Relaxed structures from a DFT study of these cases:
- the reaction Zn* + F* + CF3COOH(g) → Zn(CF3COO)* + HF(g) at a top Zn atom (originally bonded to 4 F and 1 O) on fluorinated wurtzite ZnO(10-10), with 11.9 F per nm²
- the reaction Zn(CF3COO)* + F* → Zn vacancy + ZnF(CF3COO)(g) at a top Zn atom (originally bonded to 4 F and 1 O) on fluorinated wurtzite ZnO(10-10), with 11.9 F per nm²
- the reaction Zn* + 2 F* → Zn vacancy + ZnF2(g) at a top Zn atom (originally bonded to 4 F and 1 O) on fluorinated wurtzite ZnO(10-10), with 11.9 F per nm²
- the reaction Zn* + 2 F* + CF3COOH(g) → Zn vacancy + ZnF(CF3COO)(g) + HF(g) at a top Zn atom (originally bonded to 4 F and 1 O) on fluorinated wurtzite ZnO(10-10), with 11.9 F per nm²
- a top Zn atom (originally bonded to 4 F and 1 O) carrying 1 CF3COO (the surface has 1 F fewer) on fluorinated wurtzite ZnO(10-10), with 11.9 F per nm²

They can include metastable forms and reference structures, such as a clean host or a free molecule. Learned potentials proposed many of the starting structures, and made any amorphous part.

A slab (2 C, 34 F, 50 O and 64 Zn atoms), relaxed in r2SCAN+rVV10 with the first 72 atoms held:
150
Lattice="12.232 0 0 -5.4269 10.9622 0 0 0 32.5" pbc="T T F"
F 7.604 2.604 6
F 3.189 5.344 6
F -1.225 8.085 6
F 6.592 10.825 6
F 5.708 0.108 6.566
F 1.293 2.848 6.566
F 9.11 5.589 6.566
F 4.696 8.329 6.566
Zn 0.763 1.065 7.164
Zn 8.58 3.806 7.164
Zn 4.166 6.546 7.164
Zn -0.249 9.287 7.164
Zn 6.806 1.475 7.353
Zn 2.391 4.216 7.353
Zn -2.023 6.957 7.353
Zn 5.794 9.697 7.353
O 2.419 0.333 7.753
O 10.237 3.073 7.753
O 5.822 5.814 7.753
O 1.407 8.554 7.753
F 8.484 0.379 7.923
F 4.069 3.119 7.923
F -0.345 5.86 7.923
F 7.472 8.6 7.923
O 11.643 0.29 8.563
Zn 10.093 1.431 8.645
O 7.228 3.031 8.563
Zn 5.678 4.171 8.645
O 2.813 5.771 8.563
Zn 1.264 6.912 8.645
O -1.601 8.512 8.563
Zn -3.151 9.652 8.645
Zn 3.641 1.34 8.679
Zn -0.774 4.081 8.679
Zn 7.043 6.822 8.679
Zn 2.629 9.562 8.679
F 5.519 0.695 8.988
F 1.105 3.436 8.988
F 8.922 6.176 8.988
F 4.507 8.917 8.988
Zn 12.2 0.006 10.413
Zn 7.785 2.747 10.413
Zn 3.371 5.487 10.413
Zn -1.044 8.228 10.413
O 9.46 1.704 10.505
O 5.045 4.444 10.505
O 0.63 7.185 10.505
O -3.784 9.925 10.505
O 3.331 1.725 10.573
O -1.083 4.466 10.573
O 6.734 7.206 10.573
O 2.319 9.947 10.573
Zn 6.114 0.017 10.766
Zn 1.699 2.757 10.766
Zn -2.716 5.498 10.766
Zn 5.102 8.238 10.766
Zn 9.171 0.023 11.44
Zn 10.832 2.724 11.447
Zn 4.756 2.763 11.44
Zn 0.342 5.504 11.44
Zn 6.417 5.465 11.447
Zn -4.073 8.244 11.44
Zn 2.002 8.205 11.447
Zn -2.412 10.946 11.447
O 0.27 1.677 11.48
O 6.446 1.766 11.519
O 8.087 4.417 11.48
O 2.031 4.507 11.519
O -2.384 7.247 11.519
O 3.673 7.158 11.48
O -0.742 9.898 11.48
O 5.433 9.988 11.519
O 2.485 0.296 13.345
O 8.662 0.394 13.305
O 10.3 3.038 13.342
O 4.249 3.131 13.308
Zn 8.604 4.052 13.34
O 5.876 5.769 13.339
O -0.158 5.874 13.318
Zn 4.195 6.803 13.347
O 1.473 8.515 13.338
O 7.661 8.617 13.307
Zn -0.206 9.555 13.347
Zn 0.806 1.337 13.351
Zn 6.979 1.407 13.382
Zn 2.57 4.15 13.377
Zn -1.842 6.89 13.376
Zn 5.978 9.627 13.372
Zn 7.305 6.865 14.031
Zn 2.911 9.598 14.038
Zn 3.913 1.383 14.06
Zn -0.505 4.124 14.053
O 5.545 0.341 14.224
O 1.131 3.092 14.226
O 8.937 5.816 14.172
O 4.543 8.555 14.209
O 11.678 0.335 14.318
O 7.259 3.071 14.347
O 2.842 5.815 14.34
O -1.54 8.547 14.339
Zn 10.004 1.366 14.411
Zn 5.578 4.108 14.433
Zn 1.174 6.862 14.433
Zn -3.22 9.577 14.42
F 3.327 2.089 15.832
F -1.154 4.824 15.828
F 6.711 7.51 15.817
F 2.29 10.235 15.806
Zn 0.117 0.03 16.148
Zn 1.446 2.739 16.131
Zn 9.159 5.448 16.069
Zn 4.839 8.176 16.108
Zn 0.426 10.908 16.121
Zn 7.903 2.788 16.204
Zn 3.451 5.538 16.2
Zn -0.939 8.259 16.209
O 9.465 1.661 16.264
O 5.004 4.402 16.274
O 0.659 7.151 16.306
O -3.772 9.856 16.264
F -2.636 7.247 16.728
F 6.28 1.732 16.876
F 1.795 4.542 16.908
F 5.303 9.948 16.854
O 0.293 1.654 17.052
O 8.008 4.444 17.074
O 3.622 7.191 17.074
O -0.767 9.904 17.093
Zn 0.025 5.598 17.39
Zn 9.082 0.126 17.45
Zn 4.614 2.825 17.47
Zn 7.994 8.31 17.467
Zn 2.01 7.995 17.643
Zn 10.869 2.353 17.665
Zn 6.353 5.177 17.67
Zn -2.432 10.628 17.682
F 2.572 9.785 18.238
F 3.525 1.452 18.255
F -0.77 4.066 18.253
F 6.874 6.962 18.253
F 9.906 1.187 18.842
F 5.388 3.962 18.829
O -0.832 6.747 18.779
F -3.411 9.41 18.821
O 1.087 7.767 19.344
C -0.125 7.497 19.488
F -0.92 9.516 20.392
C -0.821 8.207 20.677
F -2.036 7.725 20.901
F -0.093 8.073 21.786

A slab (2 C, 34 F, 50 O and 64 Zn atoms), relaxed in r2SCAN+rVV10 with the first 72 atoms held:
150
Lattice="12.232 0 0 -5.4269 10.9622 0 0 0 32.5" pbc="T T F"
F 7.604 2.604 6
F 3.189 5.344 6
F -1.225 8.085 6
F 6.592 10.825 6
F 5.708 0.108 6.566
F 1.293 2.848 6.566
F 9.11 5.589 6.566
F 4.696 8.329 6.566
Zn 0.763 1.065 7.164
Zn 8.58 3.806 7.164
Zn 4.166 6.546 7.164
Zn -0.249 9.287 7.164
Zn 6.806 1.475 7.353
Zn 2.391 4.216 7.353
Zn -2.023 6.957 7.353
Zn 5.794 9.697 7.353
O 2.419 0.333 7.753
O 10.237 3.073 7.753
O 5.822 5.814 7.753
O 1.407 8.554 7.753
F 8.484 0.379 7.923
F 4.069 3.119 7.923
F -0.345 5.86 7.923
F 7.472 8.6 7.923
O 11.643 0.29 8.563
Zn 10.093 1.431 8.645
O 7.228 3.031 8.563
Zn 5.678 4.171 8.645
O 2.813 5.771 8.563
Zn 1.264 6.912 8.645
O -1.601 8.512 8.563
Zn -3.151 9.652 8.645
Zn 3.641 1.34 8.679
Zn -0.774 4.081 8.679
Zn 7.043 6.822 8.679
Zn 2.629 9.562 8.679
F 5.519 0.695 8.988
F 1.105 3.436 8.988
F 8.922 6.176 8.988
F 4.507 8.917 8.988
Zn 12.2 0.006 10.413
Zn 7.785 2.747 10.413
Zn 3.371 5.487 10.413
Zn -1.044 8.228 10.413
O 9.46 1.704 10.505
O 5.045 4.444 10.505
O 0.63 7.185 10.505
O -3.784 9.925 10.505
O 3.331 1.725 10.573
O -1.083 4.466 10.573
O 6.734 7.206 10.573
O 2.319 9.947 10.573
Zn 6.114 0.017 10.766
Zn 1.699 2.757 10.766
Zn -2.716 5.498 10.766
Zn 5.102 8.238 10.766
Zn 9.171 0.023 11.44
Zn 10.832 2.724 11.447
Zn 4.756 2.763 11.44
Zn 0.342 5.504 11.44
Zn 6.417 5.465 11.447
Zn -4.073 8.244 11.44
Zn 2.002 8.205 11.447
Zn -2.412 10.946 11.447
O 0.27 1.677 11.48
O 6.446 1.766 11.519
O 8.087 4.417 11.48
O 2.031 4.507 11.519
O -2.384 7.247 11.519
O 3.673 7.158 11.48
O -0.742 9.898 11.48
O 5.433 9.988 11.519
O 2.476 0.304 13.339
O 8.659 0.385 13.311
Zn 0.79 1.33 13.345
O 4.252 3.131 13.311
Zn 8.615 4.054 13.346
O 5.903 5.763 13.348
O -0.165 5.858 13.326
Zn 4.21 6.781 13.337
O 1.466 8.523 13.328
O 7.66 8.606 13.306
Zn -0.206 9.571 13.346
Zn 6.986 1.415 13.379
O 10.299 3.021 13.355
Zn 2.567 4.142 13.376
Zn -1.827 6.91 13.369
Zn 5.986 9.632 13.374
Zn 7.361 6.837 14.031
Zn 2.919 9.584 14.028
Zn 3.904 1.383 14.064
Zn -0.522 4.12 14.084
O 5.549 0.355 14.221
O 1.123 3.083 14.209
O 9.001 5.8 14.201
O 4.548 8.543 14.171
O 11.664 0.344 14.331
O 2.843 5.81 14.332
O -1.569 8.582 14.311
Zn 9.978 1.363 14.446
O 7.274 3.069 14.355
Zn 5.593 4.098 14.434
Zn 1.179 6.863 14.405
Zn -3.253 9.601 14.426
F 3.279 2.056 15.836
F 6.765 7.515 15.795
F 2.281 10.187 15.82
F -1.058 4.643 15.96
Zn 4.884 8.114 16.047
Zn 1.395 2.713 16.1
Zn 9.303 5.471 16.106
Zn 0.426 10.942 16.117
Zn 0.055 0.074 16.188
Zn 7.914 2.815 16.225
Zn 3.461 5.512 16.19
O 0.612 7.217 16.237
Zn -0.952 8.341 16.174
O 9.385 1.578 16.307
O 5.009 4.378 16.275
O -3.821 9.916 16.263
F -2.636 7.322 16.718
F 5.272 9.902 16.775
F 6.284 1.747 16.892
F 1.78 4.504 16.872
O 8.03 4.506 17.023
O 3.656 7.175 17.026
O 0.196 1.728 17.086
O -0.821 9.981 17.06
Zn 0.208 5.701 17.436
Zn 3.551 10.907 17.412
Zn 4.605 2.828 17.481
Zn 7.975 8.345 17.469
Zn 2.014 7.917 17.625
Zn 6.371 5.182 17.673
Zn -2.483 10.685 17.658
Zn 10.739 2.181 17.765
F 6.833 6.995 18.226
F 3.476 1.5 18.273
F 2.359 9.685 18.275
O -1.42 5.58 18.474
F 10.019 0.705 18.812
F 5.434 3.945 18.825
F 1.238 6.609 18.802
F -3.44 9.461 18.816
O 10.144 3.5 19.031
C -2.097 4.74 19.109
F 7.944 4.786 20.042
F -3.177 6.647 20.049
C 9.164 5.327 20.169
F 9.625 5.042 21.388

A slab (2 C, 34 F, 50 O and 64 Zn atoms), relaxed in r2SCAN+rVV10 with the first 72 atoms held:
150
Lattice="12.232 0 0 -5.4269 10.9622 0 0 0 32.5" pbc="T T F"
F 7.604 2.604 6
F 3.189 5.344 6
F -1.225 8.085 6
F 6.592 10.825 6
F 5.708 0.108 6.566
F 1.293 2.848 6.566
F 9.11 5.589 6.566
F 4.696 8.329 6.566
Zn 0.763 1.065 7.164
Zn 8.58 3.806 7.164
Zn 4.166 6.546 7.164
Zn -0.249 9.287 7.164
Zn 6.806 1.475 7.353
Zn 2.391 4.216 7.353
Zn -2.023 6.957 7.353
Zn 5.794 9.697 7.353
O 2.419 0.333 7.753
O 10.237 3.073 7.753
O 5.822 5.814 7.753
O 1.407 8.554 7.753
F 8.484 0.379 7.923
F 4.069 3.119 7.923
F -0.345 5.86 7.923
F 7.472 8.6 7.923
O 11.643 0.29 8.563
Zn 10.093 1.431 8.645
O 7.228 3.031 8.563
Zn 5.678 4.171 8.645
O 2.813 5.771 8.563
Zn 1.264 6.912 8.645
O -1.601 8.512 8.563
Zn -3.151 9.652 8.645
Zn 3.641 1.34 8.679
Zn -0.774 4.081 8.679
Zn 7.043 6.822 8.679
Zn 2.629 9.562 8.679
F 5.519 0.695 8.988
F 1.105 3.436 8.988
F 8.922 6.176 8.988
F 4.507 8.917 8.988
Zn 12.2 0.006 10.413
Zn 7.785 2.747 10.413
Zn 3.371 5.487 10.413
Zn -1.044 8.228 10.413
O 9.46 1.704 10.505
O 5.045 4.444 10.505
O 0.63 7.185 10.505
O -3.784 9.925 10.505
O 3.331 1.725 10.573
O -1.083 4.466 10.573
O 6.734 7.206 10.573
O 2.319 9.947 10.573
Zn 6.114 0.017 10.766
Zn 1.699 2.757 10.766
Zn -2.716 5.498 10.766
Zn 5.102 8.238 10.766
Zn 9.171 0.023 11.44
Zn 10.832 2.724 11.447
Zn 4.756 2.763 11.44
Zn 0.342 5.504 11.44
Zn 6.417 5.465 11.447
Zn -4.073 8.244 11.44
Zn 2.002 8.205 11.447
Zn -2.412 10.946 11.447
O 0.27 1.677 11.48
O 6.446 1.766 11.519
O 8.087 4.417 11.48
O 2.031 4.507 11.519
O -2.384 7.247 11.519
O 3.673 7.158 11.48
O -0.742 9.898 11.48
O 5.433 9.988 11.519
O 2.486 0.283 13.344
O 8.66 0.389 13.301
Zn 0.803 1.312 13.339
O 10.295 3.042 13.337
O 4.246 3.136 13.306
O 5.885 5.785 13.344
O -0.147 5.897 13.301
Zn 4.196 6.81 13.349
O 1.458 8.502 13.349
O 7.661 8.599 13.315
Zn -0.22 9.544 13.349
Zn 6.98 1.406 13.374
Zn 8.608 4.081 13.356
Zn 2.579 4.169 13.375
Zn -1.85 6.879 13.382
Zn 5.985 9.622 13.375
Zn 3.916 1.381 14.041
Zn -0.478 4.119 13.984
Zn 2.9 9.592 14.025
Zn 7.33 6.846 14.076
O 5.545 0.337 14.21
O 1.144 3.074 14.18
O 8.964 5.812 14.246
O 4.54 8.565 14.204
O 11.678 0.332 14.334
O 7.242 3.078 14.315
O 2.828 5.836 14.342
Zn 10.001 1.365 14.399
Zn 5.573 4.121 14.426
O -1.559 8.542 14.355
Zn -3.241 9.581 14.429
Zn 1.148 6.864 14.476
F -1.004 4.922 15.722
F 3.315 2.037 15.824
F 6.708 7.554 15.835
F 2.276 10.211 15.796
Zn 1.44 2.692 16.069
Zn 4.827 8.208 16.105
Zn 0.428 10.927 16.109
Zn 0.082 0.073 16.195
O 9.411 1.668 16.233
Zn 7.864 2.812 16.17
Zn 9.325 5.405 16.165
Zn 3.455 5.577 16.201
Zn -0.946 8.28 16.214
O 4.986 4.415 16.263
O -3.803 9.886 16.275
O 0.623 7.146 16.389
F 1.839 4.475 16.832
F 6.252 1.754 16.866
F -2.549 7.216 16.904
F 5.268 9.981 16.875
O 0.202 1.747 17.042
O 7.979 4.479 17.001
O 3.582 7.242 17.056
O -0.779 9.934 17.075
Zn 9.038 0.156 17.449
Zn 0.144 5.514 17.429
Zn 4.588 2.85 17.468
Zn 8.003 8.318 17.471
Zn 10.764 2.442 17.625
Zn 6.352 5.198 17.649
Zn 1.97 8.059 17.657
Zn -2.438 10.653 17.668
F -1.33 4.308 18.029
F 2.461 9.872 18.235
F 3.494 1.482 18.256
F 6.885 6.973 18.263
F 9.87 1.236 18.822
F 5.383 3.991 18.815
F -3.397 9.428 18.822
O 0.671 5.583 19.297
O 1.391 7.706 19.49
C 1.049 6.593 19.935
C 1.112 6.394 21.47
F 2.104 5.538 21.752
F -0.034 5.877 21.918
F 1.343 7.536 22.106

A slab (2 C, 34 F, 50 O and 64 Zn atoms), relaxed in r2SCAN+rVV10 with the first 72 atoms held:
150
Lattice="12.232 0 0 -5.4269 10.9622 0 0 0 32.5" pbc="T T F"
F 7.604 2.604 6
F 3.189 5.344 6
F -1.225 8.085 6
F 6.592 10.825 6
F 5.708 0.108 6.566
F 1.293 2.848 6.566
F 9.11 5.589 6.566
F 4.696 8.329 6.566
Zn 0.763 1.065 7.164
Zn 8.58 3.806 7.164
Zn 4.166 6.546 7.164
Zn -0.249 9.287 7.164
Zn 6.806 1.475 7.353
Zn 2.391 4.216 7.353
Zn -2.023 6.957 7.353
Zn 5.794 9.697 7.353
O 2.419 0.333 7.753
O 10.237 3.073 7.753
O 5.822 5.814 7.753
O 1.407 8.554 7.753
F 8.484 0.379 7.923
F 4.069 3.119 7.923
F -0.345 5.86 7.923
F 7.472 8.6 7.923
O 11.643 0.29 8.563
Zn 10.093 1.431 8.645
O 7.228 3.031 8.563
Zn 5.678 4.171 8.645
O 2.813 5.771 8.563
Zn 1.264 6.912 8.645
O -1.601 8.512 8.563
Zn -3.151 9.652 8.645
Zn 3.641 1.34 8.679
Zn -0.774 4.081 8.679
Zn 7.043 6.822 8.679
Zn 2.629 9.562 8.679
F 5.519 0.695 8.988
F 1.105 3.436 8.988
F 8.922 6.176 8.988
F 4.507 8.917 8.988
Zn 12.2 0.006 10.413
Zn 7.785 2.747 10.413
Zn 3.371 5.487 10.413
Zn -1.044 8.228 10.413
O 9.46 1.704 10.505
O 5.045 4.444 10.505
O 0.63 7.185 10.505
O -3.784 9.925 10.505
O 3.331 1.725 10.573
O -1.083 4.466 10.573
O 6.734 7.206 10.573
O 2.319 9.947 10.573
Zn 6.114 0.017 10.766
Zn 1.699 2.757 10.766
Zn -2.716 5.498 10.766
Zn 5.102 8.238 10.766
Zn 9.171 0.023 11.44
Zn 10.832 2.724 11.447
Zn 4.756 2.763 11.44
Zn 0.342 5.504 11.44
Zn 6.417 5.465 11.447
Zn -4.073 8.244 11.44
Zn 2.002 8.205 11.447
Zn -2.412 10.946 11.447
O 0.27 1.677 11.48
O 6.446 1.766 11.519
O 8.087 4.417 11.48
O 2.031 4.507 11.519
O -2.384 7.247 11.519
O 3.673 7.158 11.48
O -0.742 9.898 11.48
O 5.433 9.988 11.519
O 2.477 0.304 13.339
O 8.659 0.385 13.311
Zn 0.79 1.33 13.345
O 4.253 3.132 13.312
Zn 8.615 4.054 13.346
O 5.902 5.763 13.348
O -0.166 5.858 13.326
Zn 4.21 6.78 13.337
O 1.466 8.522 13.328
O 7.66 8.607 13.306
Zn -0.206 9.571 13.345
Zn 6.986 1.416 13.38
O 10.298 3.02 13.355
Zn 2.567 4.141 13.375
Zn -1.826 6.91 13.368
Zn 5.985 9.632 13.374
Zn 7.36 6.838 14.029
Zn 2.92 9.583 14.026
Zn 3.905 1.384 14.064
Zn -0.522 4.119 14.084
O 5.55 0.355 14.22
O 1.124 3.083 14.209
O 9 5.801 14.199
O 4.549 8.541 14.17
O 11.665 0.344 14.332
O 2.843 5.809 14.333
O -1.569 8.582 14.311
Zn 9.978 1.362 14.447
O 7.274 3.07 14.356
Zn 5.592 4.099 14.437
Zn 1.179 6.862 14.404
Zn -3.253 9.602 14.426
F 3.281 2.057 15.836
F 6.766 7.517 15.793
F 2.283 10.185 15.817
F -1.06 4.645 15.959
Zn 4.885 8.113 16.047
Zn 1.398 2.713 16.1
Zn 9.303 5.473 16.102
Zn 0.429 10.941 16.115
Zn 0.057 0.073 16.189
Zn 7.916 2.817 16.226
Zn 3.458 5.514 16.193
O 0.61 7.215 16.237
Zn -0.952 8.34 16.173
O 9.383 1.577 16.307
O 5.008 4.381 16.278
O -3.818 9.916 16.266
F -2.633 7.32 16.724
F 5.27 9.903 16.772
F 6.285 1.747 16.889
F 1.78 4.503 16.874
O 8.03 4.51 17.021
O 3.651 7.18 17.026
O 0.197 1.729 17.085
O -0.815 9.978 17.06
Zn 0.207 5.7 17.437
Zn 3.547 10.906 17.412
Zn 4.609 2.828 17.483
Zn 7.976 8.346 17.47
Zn 2.009 7.923 17.625
Zn 6.372 5.185 17.673
Zn -2.473 10.682 17.662
Zn 10.739 2.176 17.766
F 6.826 7.001 18.223
F 3.477 1.501 18.273
F 2.338 9.696 18.272
O -1.415 5.565 18.48
F 10.02 0.697 18.811
F 5.447 3.939 18.826
F 1.233 6.616 18.803
F -3.433 9.459 18.818
O 10.123 3.49 19.026
C -2.107 4.73 19.106
F 7.933 4.783 20.037
F -3.19 6.645 20.026
C 9.152 5.325 20.159
F 9.612 5.053 21.382

A molecule (2 C, 4 F, 2 O and 1 Zn atoms), relaxed in r2SCAN+rVV10:
9
pbc="F F F"
Zn -1.236 1.54 1.187
F -2.129 2.718 2.088
O -1.174 -0.253 0.297
C 0.02 0.017 -0.01
C 0.819 -1.037 -0.796
F 2.028 -0.593 -1.121
F 0.953 -2.139 -0.049
F 0.166 -1.36 -1.915
O 0.554 1.105 0.319
